Relaxed point defects in LiErW2O8 (P2/c)

Each is one defect in a periodic cell, named by the atoms that it adds and removes. Nearby atoms may have rearranged, and its site needn't be the most stable one. Unless it was free, the lattice is the bulk crystal's, which may come from another functional.

One O vacancy (Er8Li8O63W16, charge +2), loosely relaxed in r2SCAN:
95
Lattice="0.6107 5.8453 9.8773 -0.6107 5.8453 -9.8773 -9.939 5.8453 0.0898" pbc="T T T"
O -10.185 11.071 -8.798
O -7.411 9.531 -8.733
O -5.049 8.017 -8.514
Li -1.923 7.893 -7.801
Er -9.077 9.814 -7.35
O -3.35 8.034 -6.296
O -5.926 9.413 -5.999
O -3.241 5.204 -5.89
O -8.113 11.102 -5.738
W -4.117 6.976 -5.086
W -1.757 4.794 -4.819
W -6.469 10.557 -4.756
W -8.749 12.779 -4.7
O -10.121 11.521 -4.191
O -2.516 6.496 -4.009
O -4.952 11.049 -3.862
O -5.041 5.431 -3.763
O -9.737 8.029 -3.765
O -4.704 8.105 -3.842
O -7.217 12.421 -3.801
O -2.254 3.634 -3.59
O -2.225 9.471 -3.603
O -9.529 13.936 -3.603
O -7.234 9.526 -3.524
Li -3.913 4.484 -2.396
Er -6.332 7.637 -2.422
Er -1.423 7.677 -2.433
Li -3.852 10.098 -2.414
Er -6.155 13.669 -2.281
Li -8.699 9.663 -2.062
O -0.59 3.623 -1.326
O -5.513 9.468 -1.269
O -0.522 9.481 -1.292
O -2.728 5.382 -1.123
O -3.072 8.058 -1.064
O -2.698 11.178 -1.103
O -7.704 5.335 -1.038
O -0.307 6.441 -0.99
O -8.045 8.006 -1.041
O -7.758 11.046 -0.964
O -7.955 13.766 -1.001
O -5.278 6.499 -0.917
O -5.329 12.252 -0.89
W -1.261 4.787 -0.158
W -6.207 4.846 -0.088
W -6.221 10.576 -0.074
W -1.222 10.632 -0.126
W -8.683 6.905 0.24
W -3.697 6.923 0.179
W -8.677 12.698 0.232
W -3.732 12.715 0.203
O -4.627 5.27 1.004
O -4.617 11.045 1.015
O -1.953 3.688 1.098
O -2.202 6.38 1.102
O -1.899 9.561 1.13
O -9.65 11.035 1.054
O -2.194 12.26 1.106
O -7.175 6.371 1.18
O -6.809 9.462 1.216
O -7.224 12.126 1.229
O -9.396 8.046 1.406
O -4.439 8.008 1.381
O -9.368 13.858 1.401
Li -1.068 7.315 2.447
Er -3.651 4.049 2.49
Li -6.052 7.352 2.484
Er -3.633 9.783 2.472
Er -8.515 9.903 2.541
Li -6.089 13.229 2.504
O -2.702 7.982 3.605
O -7.839 7.928 3.743
O -7.735 13.868 3.697
O -4.923 6.261 3.828
O 0.035 6.333 3.82
O -0.322 9.76 3.754
O -0.247 3.631 3.85
O -5.273 9.556 3.937
O -5.001 12.274 3.89
O -2.479 5.165 3.955
O -7.507 11.05 4.096
W -3.408 6.831 4.767
W -8.443 12.75 4.893
W -0.917 4.75 5.082
W -5.924 10.673 5.174
O -1.859 6.423 5.884
O -4.051 7.939 6.007
O -6.867 12.342 5.988
O -9.394 11.18 6.151
O -6.571 9.531 6.375
Er -0.845 7.56 7.441
Li -8.26 10.128 7.482
O -4.806 9.62 8.596
O -2.557 7.968 8.768
O 0.309 6.464 8.932

One O vacancy (Er8Li8O63W16), loosely relaxed in r2SCAN:
95
Lattice="0.6107 5.8453 9.8773 -0.6107 5.8453 -9.8773 -9.939 5.8453 0.0898" pbc="T T T"
O -10.191 11.049 -8.855
O -7.427 9.614 -8.738
O -5.036 8.015 -8.483
Li -1.682 7.31 -7.343
Er -9.112 9.875 -7.349
O -3.338 7.982 -6.243
O -0.586 6.283 -6.059
O -5.878 9.512 -5.95
O -3.112 5.174 -5.89
O -8.101 11.06 -5.827
W -4.028 6.832 -5.065
W -9.084 12.72 -4.957
W -1.523 4.708 -4.805
W -6.551 10.627 -4.721
O -2.441 6.396 -3.97
O -7.482 12.313 -3.911
O -5.011 5.253 -3.798
O -9.677 7.926 -3.763
O -4.658 7.911 -3.778
O -9.951 11.036 -3.791
O -5.074 11.212 -3.766
O -9.848 13.708 -3.679
O -2.249 3.605 -3.609
O -7.219 9.489 -3.53
O -2.317 9.472 -3.511
Li -3.846 4.321 -2.427
Er -6.348 7.627 -2.372
Li -8.807 10.12 -2.374
Li -3.936 10.361 -2.421
Er -6.34 13.448 -2.436
Er -1.631 7.559 -2.313
O -0.536 3.663 -1.341
O -0.642 9.437 -1.298
O -5.493 9.501 -1.263
O -2.608 5.527 -1.186
O -7.698 5.368 -1.105
O -0.202 6.493 -1.063
O -2.711 11.246 -1.115
O -7.629 11.26 -1.099
O -7.999 13.949 -1.057
O -8.041 8.044 -1.004
O -5.273 6.465 -0.895
O -5.222 12.314 -0.948
W -6.192 4.808 -0.2
W -1.157 4.886 -0.21
W -6.188 10.657 -0.093
W -1.237 10.653 -0.143
W -8.679 6.924 0.24
W -8.607 12.812 0.187
W -3.687 12.778 0.186
W -3.698 6.857 0.413
O -4.525 5.11 0.881
O -1.999 6.666 0.989
O -9.512 11.107 0.978
O -4.611 11.083 0.987
O -1.894 3.921 1.102
O -1.95 9.59 1.102
O -7.102 12.312 1.115
O -2.186 12.257 1.123
O -7.181 6.411 1.165
O -6.93 9.628 1.167
O -9.429 8.029 1.425
O -4.49 8.141 1.358
O -9.349 13.908 1.38
Er -3.597 3.967 2.526
Li -0.991 7.562 2.531
Er -3.633 9.88 2.516
Li -6.033 13.226 2.544
Li -6.116 7.49 2.579
Er -8.649 9.877 2.582
O -2.729 8.01 3.607
O -7.702 13.85 3.676
O 0.058 6.289 3.811
O -4.944 6.354 3.847
O -7.797 8.042 3.75
O -0.297 9.449 3.791
O -0.362 3.628 3.897
O -5.303 9.48 3.894
O -4.908 12.149 3.853
O -2.548 5.178 4.024
O -7.489 11.028 4.04
W -3.441 6.881 4.781
W -8.396 12.7 4.846
W -0.975 4.733 5.171
W -5.919 10.587 5.165
O -1.863 6.439 5.919
O -6.8 12.29 5.946
O -4.07 7.99 6.04
O -9.392 11.091 6.153
O -6.644 9.454 6.325
Er -0.805 7.633 7.427
Li -8.262 10.006 7.521
O -4.908 9.479 8.526
O -2.441 8.084 8.846
O 0.307 6.466 8.905

One O vacancy (Er8Li8O63W16, charge -2), loosely relaxed in r2SCAN:
95
Lattice="0.6107 5.8453 9.8773 -0.6107 5.8453 -9.8773 -9.939 5.8453 0.0898" pbc="T T T"
O -10.246 11.048 -8.852
O -7.49 9.518 -8.655
O -5.057 7.997 -8.538
Li -1.802 7.273 -7.323
Er -9.236 9.92 -7.247
O -3.358 7.937 -6.202
O -0.573 6.395 -6.024
O -5.871 9.545 -5.932
O -8.168 11.054 -5.7
W -3.856 6.596 -4.982
W -9.064 12.793 -4.934
W -1.694 4.932 -4.784
W -6.525 10.653 -4.69
O -4.987 5.21 -3.852
O -5.011 11.17 -3.762
O -7.484 12.327 -3.827
O -9.58 8.052 -3.739
O -9.671 14.026 -3.75
O -0.371 5.716 -3.629
O -2.196 9.559 -3.595
O -2.226 3.699 -3.542
O -4.119 7.661 -3.504
O -7.157 9.47 -3.51
Er -1.469 7.596 -2.553
Li -3.838 4.244 -2.469
Er -6.153 7.624 -2.5
Li -3.812 10.179 -2.457
Li -8.908 10.193 -2.409
Er -6.384 13.604 -2.422
O -0.494 3.697 -1.319
O -5.483 9.517 -1.35
O -0.622 9.451 -1.321
O -2.726 5.338 -1.117
O -7.89 7.892 -1.08
O -7.745 11.166 -1.077
O -2.75 11.216 -1.137
O -7.723 5.236 -0.99
O -3.033 7.975 -0.993
O -5.326 12.34 -0.984
O -8.064 13.866 -1.015
O -5.294 6.443 -0.876
O -0.362 6.534 -0.927
W -1.276 10.633 -0.154
W -6.218 10.657 -0.189
W -1.241 4.823 -0.148
W -6.212 4.76 -0.022
W -3.711 12.763 0.122
W -8.651 6.858 0.164
W -3.715 6.875 0.241
W -8.711 12.783 0.254
O -4.628 11.084 0.896
O -9.586 11.077 1.044
O -2.19 12.302 1.035
O -1.893 3.707 1.089
O -4.595 5.163 1.053
O -6.831 9.572 1.107
O -2.027 9.616 1.094
O -7.184 12.232 1.136
O -7.195 6.33 1.208
O -2.194 6.374 1.152
O -9.346 8.027 1.327
O -4.469 7.999 1.394
O -9.407 13.908 1.439
Er -8.535 9.818 2.503
Er -3.803 9.923 2.535
Li -5.989 13.07 2.531
Er -3.515 3.843 2.592
Li -6.065 7.472 2.618
Li -1.107 7.606 2.577
O -2.795 8.05 3.628
O -7.764 8.015 3.692
O -2.43 10.99 3.712
O -4.825 11.837 3.727
O -7.666 13.891 3.662
O -0.3 3.777 3.798
O -5.456 9.297 3.841
O -0.326 9.569 3.841
O -5.003 6.384 3.934
O 0.026 6.457 3.866
O -2.546 5.239 4.011
O -7.521 11.07 4.001
W -3.462 6.908 4.811
W -8.369 12.785 4.863
W -5.909 10.594 5.042
W -0.914 4.856 5.091
O -1.85 6.509 5.907
O -6.724 12.351 5.881
O -4.075 8.01 6.092
O -9.342 11.218 6.129
O -6.615 9.568 6.345
Er -0.777 7.738 7.372
Li -8.287 10.056 7.434
O -4.893 9.496 8.646
O -2.48 8.048 8.75
O 0.311 6.471 8.863

One O vacancy (Er8Li8O63W16, charge -1, atomic moments summing to 0.9 μB), loosely relaxed in r2SCAN:
95
Lattice="0.6107 5.8453 9.8773 -0.6107 5.8453 -9.8773 -9.939 5.8453 0.0898" pbc="T T T"
O -10.23 11.033 -8.863
O -7.473 9.492 -8.689
O -5.035 7.986 -8.501
Li -1.706 7.435 -7.425
Er -9.198 9.879 -7.297
O -3.28 8.017 -6.222
O -0.619 6.502 -5.999
O -5.891 9.572 -5.962
O -8.189 11.076 -5.74
W -3.949 6.816 -5.031
W -9.046 12.827 -4.986
W -1.692 4.958 -4.776
W -6.551 10.662 -4.703
O -5.024 5.342 -3.756
O -9.657 8.072 -3.774
O -5.05 11.199 -3.762
O -7.494 12.321 -3.85
O -9.589 14.046 -3.76
O -4.404 7.92 -3.654
O -2.266 3.752 -3.553
O -0.35 5.714 -3.639
O -2.185 9.489 -3.62
O -7.204 9.494 -3.529
Er -1.339 7.582 -2.554
Li -3.909 4.269 -2.463
Er -6.251 7.625 -2.478
Li -3.847 10.066 -2.488
Li -8.906 10.229 -2.42
Er -6.347 13.542 -2.435
O -0.558 9.451 -1.361
O -0.508 3.669 -1.327
O -5.492 9.495 -1.327
O -2.745 5.276 -1.093
O -7.959 7.904 -1.053
O -3.013 7.913 -1.082
O -2.761 11.137 -1.119
O -7.731 5.235 -1.018
O -7.742 11.129 -1.043
O -8.026 13.809 -1.009
O -5.304 6.429 -0.904
O -0.35 6.487 -0.919
O -5.328 12.31 -0.925
W -1.253 10.606 -0.194
W -6.225 4.745 -0.071
W -1.246 4.775 -0.138
W -6.216 10.617 -0.15
W -3.708 6.844 0.173
W -8.68 6.856 0.198
W -3.719 12.717 0.179
W -8.694 12.734 0.256
O -4.62 5.166 1.019
O -4.633 11.038 0.963
O -1.887 3.651 1.102
O -2.216 6.322 1.14
O -6.827 9.499 1.117
O -1.924 9.524 1.062
O -9.607 11.048 1.06
O -2.207 12.208 1.09
O -7.202 6.314 1.191
O -7.205 12.164 1.192
O -4.433 7.98 1.34
O -9.361 8.018 1.369
O -9.394 13.869 1.435
Er -3.555 3.938 2.536
Li -6.078 7.373 2.506
Li -1.105 7.402 2.478
Er -3.626 9.812 2.462
Er -8.486 9.865 2.519
Li -6.046 13.206 2.568
O -2.737 7.996 3.606
O -7.689 8.034 3.665
O -7.693 13.888 3.676
O -0.264 3.764 3.8
O 0.015 6.428 3.847
O -0.341 9.71 3.806
O -4.99 6.399 3.908
O -5.297 9.488 3.865
O -2.606 11.01 3.91
O -4.943 12.149 3.888
O -2.55 5.21 4.019
O -7.504 11.081 4.045
W -3.452 6.896 4.809
W -8.408 12.777 4.873
W -0.922 4.818 5.089
W -5.878 10.667 5.097
O -1.862 6.476 5.917
O -6.832 12.34 5.964
O -4.043 8.026 6.073
O -9.376 11.219 6.136
O -6.556 9.54 6.324
Er -0.799 7.722 7.38
Li -8.251 10.05 7.402
O -4.891 9.477 8.616
O -2.473 7.976 8.793
O 0.272 6.468 8.883

One O vacancy (Er8Li8O63W16, charge +1, atomic moments summing to 0.8 μB), loosely relaxed in r2SCAN:
95
Lattice="0.6107 5.8453 9.8773 -0.6107 5.8453 -9.8773 -9.939 5.8453 0.0898" pbc="T T T"
O -10.184 11.075 -8.811
O -7.438 9.53 -8.744
O -5.056 8.024 -8.505
Li -1.905 7.903 -7.776
Er -9.083 9.856 -7.326
O -3.35 8.05 -6.299
O -0.891 3.968 -6.061
O -5.963 9.435 -6.016
O -3.178 5.231 -5.849
O -8.121 11.089 -5.754
W -4.087 6.957 -5.106
W -8.808 12.854 -4.82
W -1.669 4.816 -4.699
W -6.517 10.554 -4.727
O -2.504 6.512 -3.984
O -4.976 11.052 -3.859
O -10.09 11.42 -3.894
O -9.739 8.014 -3.759
O -4.693 8.075 -3.85
O -7.281 12.305 -3.848
O -5.054 5.417 -3.749
O -9.664 13.977 -3.705
O -2.238 9.474 -3.604
O -2.267 3.618 -3.547
O -7.238 9.468 -3.517
Li -3.933 4.427 -2.381
Er -6.319 7.62 -2.435
Er -1.378 7.654 -2.448
Li -3.854 10.091 -2.437
Er -6.264 13.573 -2.35
Li -8.705 9.702 -2.085
O -0.58 3.612 -1.298
O -5.5 9.468 -1.277
O -0.526 9.489 -1.299
O -7.708 5.331 -1.055
O -2.734 5.345 -1.106
O -3.065 8.026 -1.07
O -2.702 11.185 -1.104
O -8.036 8.009 -1.049
O -7.739 11.064 -0.974
O -8.004 13.768 -1.003
O -0.326 6.438 -0.948
O -5.277 6.474 -0.926
O -5.321 12.27 -0.895
W -6.213 4.813 -0.115
W -1.263 4.777 -0.141
W -6.203 10.585 -0.086
W -1.222 10.64 -0.135
W -8.675 6.907 0.23
W -3.704 6.916 0.183
W -3.733 12.73 0.209
W -8.686 12.7 0.259
O -4.636 5.245 0.982
O -4.604 11.043 1.013
O -1.954 3.691 1.128
O -2.215 6.369 1.118
O -1.886 9.565 1.127
O -9.638 11.031 1.066
O -2.198 12.263 1.112
O -7.174 6.369 1.164
O -6.802 9.475 1.194
O -7.211 12.142 1.228
O -9.395 8.043 1.396
O -4.421 8.022 1.379
O -9.376 13.858 1.424
Er -3.678 4.07 2.515
Li -1.081 7.314 2.454
Li -6.046 7.366 2.489
Er -3.578 9.822 2.509
Er -8.491 9.887 2.547
Li -6.089 13.245 2.526
O -2.696 7.987 3.616
O -7.703 8.02 3.676
O -7.746 13.874 3.699
O -0.255 3.641 3.827
O -4.889 6.251 3.797
O 0.031 6.339 3.823
O -5.24 9.563 3.937
O -4.976 12.252 3.876
O -2.477 5.167 3.963
O -7.494 11.062 4.082
W -3.415 6.829 4.769
W -8.444 12.748 4.89
W -0.916 4.74 5.082
W -5.92 10.661 5.173
O -1.86 6.416 5.89
O -4.08 7.922 6.014
O -6.863 12.334 5.981
O -9.386 11.169 6.14
O -6.589 9.511 6.355
Er -0.853 7.569 7.439
Li -8.272 10.092 7.454
O -4.859 9.55 8.577
O -2.532 7.986 8.795
O 0.308 6.467 8.924

One O vacancy (Er8Li8O63W16, charge +2), loosely relaxed in HSE06:
95
Lattice="0.6107 5.8453 9.8773 -0.6107 5.8453 -9.8773 -9.939 5.8453 0.0898" pbc="T T T"
O -10.183 11.072 -8.803
O -7.411 9.55 -8.73
O -5.037 8.005 -8.517
Li -1.922 7.883 -7.807
Er -9.079 9.804 -7.35
O -3.359 8.019 -6.292
O -5.923 9.429 -6
O -3.248 5.201 -5.888
O -8.103 11.097 -5.731
W -4.119 6.968 -5.082
W -1.768 4.793 -4.82
W -6.464 10.565 -4.758
W -8.742 12.778 -4.707
O -10.129 11.531 -4.23
O -2.507 6.496 -4.021
O -4.946 11.052 -3.869
O -5.035 5.43 -3.776
O -9.733 8.01 -3.762
O -4.699 8.089 -3.839
O -7.214 12.419 -3.804
O -2.244 3.646 -3.591
O -2.213 9.486 -3.605
O -9.523 13.919 -3.601
O -7.22 9.537 -3.527
Li -3.916 4.496 -2.393
Er -6.333 7.649 -2.421
Er -1.42 7.696 -2.432
Li -3.854 10.112 -2.412
Er -6.159 13.677 -2.28
Li -8.693 9.675 -2.054
O -0.6 3.637 -1.324
O -5.526 9.481 -1.262
O -0.535 9.498 -1.287
O -2.734 5.378 -1.111
O -3.078 8.037 -1.067
O -2.705 11.176 -1.088
O -7.71 5.336 -1.027
O -0.312 6.442 -0.985
O -8.049 7.992 -1.04
O -7.761 11.05 -0.954
O -7.959 13.75 -1.004
O -5.282 6.498 -0.913
O -5.331 12.254 -0.884
W -1.259 4.796 -0.156
W -6.211 4.856 -0.084
W -6.223 10.589 -0.07
W -1.225 10.643 -0.12
W -8.683 6.895 0.236
W -3.697 6.91 0.176
W -8.676 12.69 0.228
W -3.73 12.706 0.2
O -4.625 5.266 1
O -9.644 11.034 1.049
O -4.614 11.045 1.01
O -1.944 3.702 1.099
O -2.198 6.376 1.092
O -1.897 9.578 1.134
O -2.19 12.261 1.096
O -7.17 6.373 1.166
O -6.805 9.484 1.218
O -7.216 12.131 1.215
O -9.384 8.032 1.401
O -4.427 7.993 1.376
O -9.357 13.846 1.397
Li -1.069 7.297 2.446
Er -3.645 4.037 2.49
Li -6.053 7.337 2.484
Er -3.636 9.766 2.468
Er -8.517 9.889 2.544
Li -6.088 13.214 2.507
O -2.717 7.966 3.609
O -7.856 7.915 3.738
O -7.748 13.857 3.701
O -0.254 3.649 3.848
O -4.927 6.263 3.843
O 0.03 6.334 3.833
O -0.33 9.776 3.755
O -5.273 9.573 3.935
O -5.005 12.273 3.9
O -2.484 5.166 3.963
O -7.508 11.053 4.097
W -3.411 6.821 4.776
W -8.443 12.74 4.897
W -0.915 4.76 5.079
W -5.924 10.681 5.168
O -1.854 6.422 5.884
O -4.049 7.921 6.015
O -6.862 12.343 5.983
O -9.387 11.178 6.139
O -6.557 9.546 6.372
Er -0.845 7.572 7.443
Li -8.259 10.144 7.482
O -4.823 9.628 8.6
O -2.561 7.951 8.767
O 0.303 6.465 8.937

One O vacancy (Er8Li8O63W16, charge +1, atomic moments summing to 0.9 μB), loosely relaxed in HSE06:
95
Lattice="0.6107 5.8453 9.8773 -0.6107 5.8453 -9.8773 -9.939 5.8453 0.0898" pbc="T T T"
O -10.182 11.076 -8.814
O -7.437 9.55 -8.74
O -5.044 8.011 -8.508
Li -1.909 7.893 -7.782
Er -9.085 9.843 -7.328
O -3.361 8.036 -6.293
O -0.898 3.992 -6.064
O -5.965 9.454 -6.017
O -3.179 5.233 -5.845
O -8.121 11.087 -5.75
W -4.093 6.949 -5.101
W -8.789 12.85 -4.813
W -1.678 4.807 -4.693
W -6.513 10.564 -4.731
O -2.495 6.511 -3.996
O -4.971 11.053 -3.869
O -10.094 11.429 -3.926
O -5.047 5.414 -3.761
O -9.734 7.996 -3.758
O -4.689 8.057 -3.846
O -7.269 12.305 -3.847
O -9.663 13.958 -3.705
O -2.226 9.487 -3.609
O -2.259 3.623 -3.546
O -7.225 9.481 -3.524
Li -3.933 4.436 -2.38
Er -6.322 7.634 -2.433
Er -1.377 7.668 -2.444
Li -3.854 10.104 -2.438
Er -6.264 13.585 -2.345
Li -8.705 9.719 -2.089
O -0.592 3.626 -1.297
O -5.512 9.482 -1.274
O -0.537 9.502 -1.294
O -2.741 5.345 -1.095
O -8.043 7.995 -1.051
O -3.07 8.008 -1.072
O -2.706 11.184 -1.092
O -7.714 5.333 -1.045
O -7.742 11.067 -0.966
O -8.008 13.752 -1.005
O -0.329 6.438 -0.945
O -5.282 6.477 -0.921
O -5.323 12.271 -0.889
W -6.216 4.824 -0.11
W -1.264 4.786 -0.138
W -6.205 10.595 -0.084
W -1.223 10.648 -0.13
W -8.675 6.898 0.226
W -3.703 6.906 0.179
W -3.731 12.72 0.206
W -8.685 12.69 0.254
O -4.634 5.246 0.979
O -4.601 11.043 1.007
O -1.95 3.708 1.13
O -2.211 6.368 1.107
O -1.884 9.581 1.131
O -9.632 11.03 1.061
O -2.195 12.261 1.105
O -7.17 6.372 1.151
O -6.798 9.492 1.193
O -7.206 12.144 1.216
O -9.384 8.029 1.394
O -4.409 8.011 1.375
O -9.366 13.844 1.42
Er -3.677 4.06 2.513
Li -1.082 7.299 2.455
Li -6.048 7.355 2.489
Er -3.579 9.809 2.505
Er -8.489 9.872 2.547
Li -6.089 13.233 2.526
O -2.709 7.976 3.621
O -7.716 8.002 3.676
O -7.757 13.862 3.703
O -0.26 3.654 3.827
O -4.896 6.255 3.809
O 0.027 6.34 3.835
O -5.241 9.581 3.935
O -4.981 12.251 3.885
O -2.482 5.167 3.968
O -7.496 11.061 4.085
W -3.418 6.82 4.774
W -8.442 12.736 4.894
W -0.916 4.75 5.077
W -5.92 10.669 5.17
O -1.856 6.416 5.887
O -4.078 7.905 6.02
O -6.857 12.334 5.977
O -9.381 11.167 6.128
O -6.577 9.523 6.353
Er -0.85 7.577 7.443
Li -8.272 10.105 7.453
O -4.873 9.563 8.582
O -2.535 7.969 8.794
O 0.303 6.466 8.929

One O vacancy (Er8Li8O63W16), loosely relaxed in HSE06:
95
Lattice="0.6107 5.8453 9.8773 -0.6107 5.8453 -9.8773 -9.939 5.8453 0.0898" pbc="T T T"
O -7.405 9.518 -8.771
O -10.234 11.055 -8.83
O -5.015 8.03 -8.524
Li -1.919 7.801 -7.732
Er -9.042 9.896 -7.37
O -3.354 8.039 -6.27
O -0.786 3.852 -6.068
O -5.877 9.519 -5.968
O -2.989 5.273 -5.92
O -8.075 11.047 -5.801
W -3.999 6.866 -5.106
W -9.029 12.704 -4.86
W -1.411 4.885 -4.771
W -6.517 10.623 -4.711
O -2.432 6.49 -3.977
O -4.966 5.251 -3.852
O -9.614 7.945 -3.768
O -4.682 7.915 -3.838
O -5.005 11.162 -3.796
O -7.416 12.256 -3.841
O -9.823 13.836 -3.76
O -9.859 11.144 -3.653
O -2.118 3.75 -3.564
O -2.271 9.531 -3.572
O -7.195 9.486 -3.529
Li -3.808 4.318 -2.473
Er -6.365 7.674 -2.427
Er -1.481 7.666 -2.386
Li -3.901 10.176 -2.42
Er -6.334 13.517 -2.419
Li -8.8 10.109 -2.331
O -0.547 3.678 -1.269
O -5.541 9.512 -1.27
O -0.588 9.503 -1.297
O -7.733 5.294 -1.055
O -2.722 5.366 -1.077
O -2.777 11.162 -1.065
O -8.049 7.95 -1.029
O -3.143 8.021 -1.024
O -7.741 11.137 -0.989
O -8.035 13.803 -1.033
O -5.322 6.485 -0.901
O -0.342 6.484 -0.917
O -5.32 12.307 -0.911
W -6.213 4.802 -0.15
W -1.245 4.823 -0.117
W -6.228 10.63 -0.075
W -1.281 10.642 -0.124
W -8.72 6.868 0.221
W -3.749 6.912 0.241
W -8.673 12.735 0.247
W -3.734 12.741 0.164
O -4.644 5.235 0.989
O -4.634 11.066 0.999
O -1.908 3.72 1.148
O -1.94 9.572 1.138
O -9.605 11.07 1.078
O -2.22 12.246 1.097
O -7.238 6.314 1.177
O -2.238 6.39 1.152
O -6.87 9.537 1.18
O -7.168 12.217 1.171
O -9.436 8.018 1.367
O -4.443 8.031 1.416
O -9.354 13.883 1.416
Er -3.625 4.063 2.522
Li -1.079 7.412 2.47
Li -6.021 13.198 2.519
Li -6.139 7.365 2.574
Er -8.564 9.8 2.577
Er -3.601 9.918 2.56
O -7.91 7.88 3.629
O -2.723 8.042 3.647
O -7.679 13.848 3.663
O -0.345 3.709 3.84
O 0.046 6.376 3.835
O -4.853 12.109 3.81
O -4.922 6.352 3.878
O -5.313 9.476 3.887
O -2.521 5.229 4.015
O -7.482 11.034 4.041
W -3.42 6.889 4.803
W -8.377 12.713 4.83
W -0.938 4.796 5.129
W -5.894 10.605 5.149
O -1.824 6.483 5.908
O -6.764 12.294 5.921
O -4.044 7.98 6.072
O -9.351 11.129 6.112
O -6.615 9.492 6.326
Er -0.772 7.721 7.396
Li -8.273 10.127 7.499
O -4.883 9.54 8.547
O -2.479 7.983 8.781
O 0.257 6.461 8.908

One Er vacancy (Er7Li8O64W16, charge -2, atomic moments summing to 0.9 μB), loosely relaxed in r2SCAN:
95
Lattice="0.6107 5.8453 9.8773 -0.6107 5.8453 -9.8773 -9.939 5.8453 0.0898" pbc="T T T"
O -10.203 11.014 -8.873
O -7.466 9.545 -8.716
O -5.032 8.019 -8.507
Er -9.153 9.877 -7.331
Li -1.402 7.941 -7.187
O -3.335 8.03 -6.246
O -0.567 6.374 -6.016
O -5.877 9.504 -5.974
O -3.138 5.21 -5.864
O -8.104 11.015 -5.789
W -4.045 6.89 -5.076
W -8.985 12.738 -4.993
W -1.529 4.799 -4.762
W -6.502 10.625 -4.714
O -2.455 6.467 -3.958
O -7.405 12.276 -3.87
O -5.025 5.345 -3.804
O -4.662 7.998 -3.809
O -4.995 11.141 -3.776
O -9.618 7.98 -3.749
O -9.985 11.121 -3.705
O -9.633 13.84 -3.714
O -2.26 3.661 -3.595
O -2.251 9.539 -3.566
O -7.202 9.493 -3.529
Er -1.404 7.678 -2.463
Li -3.879 4.333 -2.439
Er -6.351 7.677 -2.413
Li -3.879 10.167 -2.438
Er -6.374 13.512 -2.393
Li -8.833 10.052 -2.34
O -0.549 3.653 -1.32
O -5.504 9.536 -1.311
O -0.554 9.492 -1.347
O -7.712 5.273 -1.079
O -2.734 5.34 -1.07
O -8.062 7.992 -1.072
O -3.093 7.994 -1.066
O -2.763 11.137 -1.098
O -0.339 6.493 -0.98
O -7.761 11.131 -1.01
O -8.077 13.821 -1.036
O -5.303 6.465 -0.916
O -5.276 12.319 -0.934
W -1.255 10.622 -0.159
W -6.228 4.798 -0.112
W -1.219 4.782 -0.112
W -6.233 10.602 -0.057
W -8.711 6.892 0.208
W -3.712 6.887 0.202
W -3.716 12.733 0.179
W -8.678 12.709 0.262
O -4.62 5.209 0.99
O -9.625 11.11 0.997
O -4.634 11.053 1.011
O -1.913 3.699 1.136
O -7.19 6.372 1.141
O -2.213 6.382 1.147
O -6.79 9.456 1.125
O -1.878 9.498 1.098
O -7.112 12.247 1.117
O -2.237 12.158 1.111
O -9.471 7.95 1.337
O -4.42 8.028 1.372
O -9.37 13.858 1.441
Li -6.349 7.927 2.311
Er -3.605 4.023 2.512
Li -1.073 7.371 2.487
Er -3.539 9.868 2.49
Li -6.072 13.216 2.513
O -2.722 8.021 3.632
O -7.713 13.861 3.652
O -7.613 7.95 3.754
O -0.292 9.547 3.841
O -0.356 3.615 3.875
O -4.911 6.32 3.892
O -0.034 6.408 3.887
O -5.231 9.548 3.866
O -4.934 12.232 3.855
O -2.514 5.211 3.992
O -7.463 11.11 4.094
W -3.43 6.89 4.823
W -8.407 12.713 4.829
W -0.914 4.761 5.059
W -5.928 10.629 5.113
O -1.869 6.475 5.937
O -6.808 12.339 5.982
O -4.107 7.994 6.063
O -9.324 11.133 6.102
O -6.596 9.499 6.322
Er -0.769 7.667 7.394
Li -8.252 10.05 7.431
O -4.885 9.505 8.598
O -2.424 7.991 8.819
O 0.258 6.43 8.873
